Relaxed structures: Ca6ZrSe8

One point defect at a time was put into Ca6ZrSe8: Se vacancy (6-fold site); Se vacancy (5-fold site); H interstitial. The perfect cell has 30 atoms. Its lattice was held, and the atoms relaxed.

A neutral Se vacancy (6-fold site) in Ca6ZrSe8 (Fm-3m), 30-atom cell, spin-polarized, relaxed in r2SCAN:
{"group": "P-4m2", "cell": {"a": 8.329, "c": 11.779}, "sites": [["Ca", "2e", 0, 0, 0.2511], ["Ca", "2f", 0.5, 0.5, 0.2504], ["Ca", "4h", 0.2497, 0.2497, 0], ["Ca", "4i", 0.2492, 0.2492, 0.5], ["Se", "1a", 0, 0, 0], ["Se", "1b", 0.5, 0.5, 0], ["Se", "1c", 0.5, 0.5, 0.5], ["Se", "2g", 0, 0.5, 0.0173], ["Se", "2g", 0, 0.5, 0.4821], ["Se", "8l", 0.2315, 0.2668, 0.2511], ["Zr", "2g", 0, 0.5, 0.2494]]}

A neutral Se vacancy (6-fold site) in Ca6ZrSe8 (Fm-3m), 30-atom cell, spin-polarized, relaxed in PBEsol:
{"group": "P-4m2", "cell": {"a": 8.234, "c": 11.644}, "sites": [["Ca", "2e", 0, 0, 0.2489], ["Ca", "2f", 0.5, 0.5, 0.2499], ["Ca", "4h", 0.2499, 0.2499, 0], ["Ca", "4i", 0.2507, 0.2507, 0.5], ["Se", "1a", 0, 0, 0], ["Se", "1b", 0.5, 0.5, 0], ["Se", "1c", 0.5, 0.5, 0.5], ["Se", "2g", 0, 0.5, 0.016], ["Se", "2g", 0, 0.5, 0.4834], ["Se", "8l", 0.2326, 0.2653, 0.2514], ["Zr", "2g", 0, 0.5, 0.2486]]}

A neutral Se vacancy (5-fold site) in Ca6ZrSe8 (Fm-3m), 30-atom cell, spin-polarized, relaxed in r2SCAN:
{"group": "P4mm", "cell": {"a": 8.329, "c": 11.779}, "sites": [["Ca", "2c", 0, 0.5, 0.4981], ["Ca", "2c", 0, 0.5, 0.9997], ["Ca", "4d", 0.2516, 0.2516, 0.2502], ["Ca", "4d", 0.2566, 0.2566, 0.7492], ["Se", "1a", 0, 0, 0.2408], ["Se", "1b", 0.5, 0.5, 0.2642], ["Se", "1b", 0.5, 0.5, 0.7355], ["Se", "2c", 0, 0.5, 0.2487], ["Se", "2c", 0, 0.5, 0.7492], ["Se", "4d", 0.2302, 0.2302, 0.9964], ["Se", "4d", 0.2655, 0.2655, 0.5011], ["Zr", "1a", 0, 0, 0.0167], ["Zr", "1b", 0.5, 0.5, 0.4965]]}

A neutral Se vacancy (5-fold site) in Ca6ZrSe8 (Fm-3m), 30-atom cell, spin-polarized, relaxed in PBEsol:
{"group": "P4mm", "cell": {"a": 8.234, "c": 11.644}, "sites": [["Ca", "2c", 0, 0.5, 0.498], ["Ca", "2c", 0, 0.5, 0.9996], ["Ca", "4d", 0.252, 0.252, 0.2502], ["Ca", "4d", 0.2558, 0.2558, 0.7485], ["Se", "1a", 0, 0, 0.2437], ["Se", "1b", 0.5, 0.5, 0.2634], ["Se", "1b", 0.5, 0.5, 0.7354], ["Se", "2c", 0, 0.5, 0.2486], ["Se", "2c", 0, 0.5, 0.7489], ["Se", "4d", 0.2304, 0.2304, 0.9965], ["Se", "4d", 0.2649, 0.2649, 0.5008], ["Zr", "1a", 0, 0, 0.0201], ["Zr", "1b", 0.5, 0.5, 0.4965]]}

A neutral H interstitial in Ca6ZrSe8 (Fm-3m), 30-atom cell, spin-polarized, relaxed in r2SCAN:
31
Lattice="0 -5.8897 -5.8897 0 -5.8897 5.8897 -11.7794 0 0" pbc="T T T"
Se -11.73 -5.89 -3.211
Ca -8.755 -5.89 -2.902
Ca -2.903 -5.89 -2.885
Ca -11.716 -2.945 -2.945
Se -8.779 -2.945 -2.945
Ca -5.836 -2.945 -2.945
Se -2.879 -2.945 -2.945
Se -5.83 -5.89 -2.749
Se -11.73 -9.101 0
Ca -8.755 -8.792 0
Ca -2.903 -8.774 0
Se -5.83 -8.639 0
Se -8.616 -5.89 0
Zr -5.864 -5.89 0
Se -3.07 -5.89 0
Se -5.83 -3.141 0
Ca -8.755 -2.987 0
Ca -2.903 -3.006 0
Se -11.73 -2.679 0
Zr -11.331 0 0
Se -8.763 0 0
H -4.597 0 0.001
Se -3.128 0 0
Se -5.83 -5.89 2.749
Ca -8.755 -5.89 2.902
Ca -2.903 -5.89 2.884
Ca -11.716 -2.945 2.945
Se -8.779 -2.945 2.945
Ca -5.836 -2.945 2.945
Se -2.879 -2.945 2.945
Se -11.73 -5.89 3.211
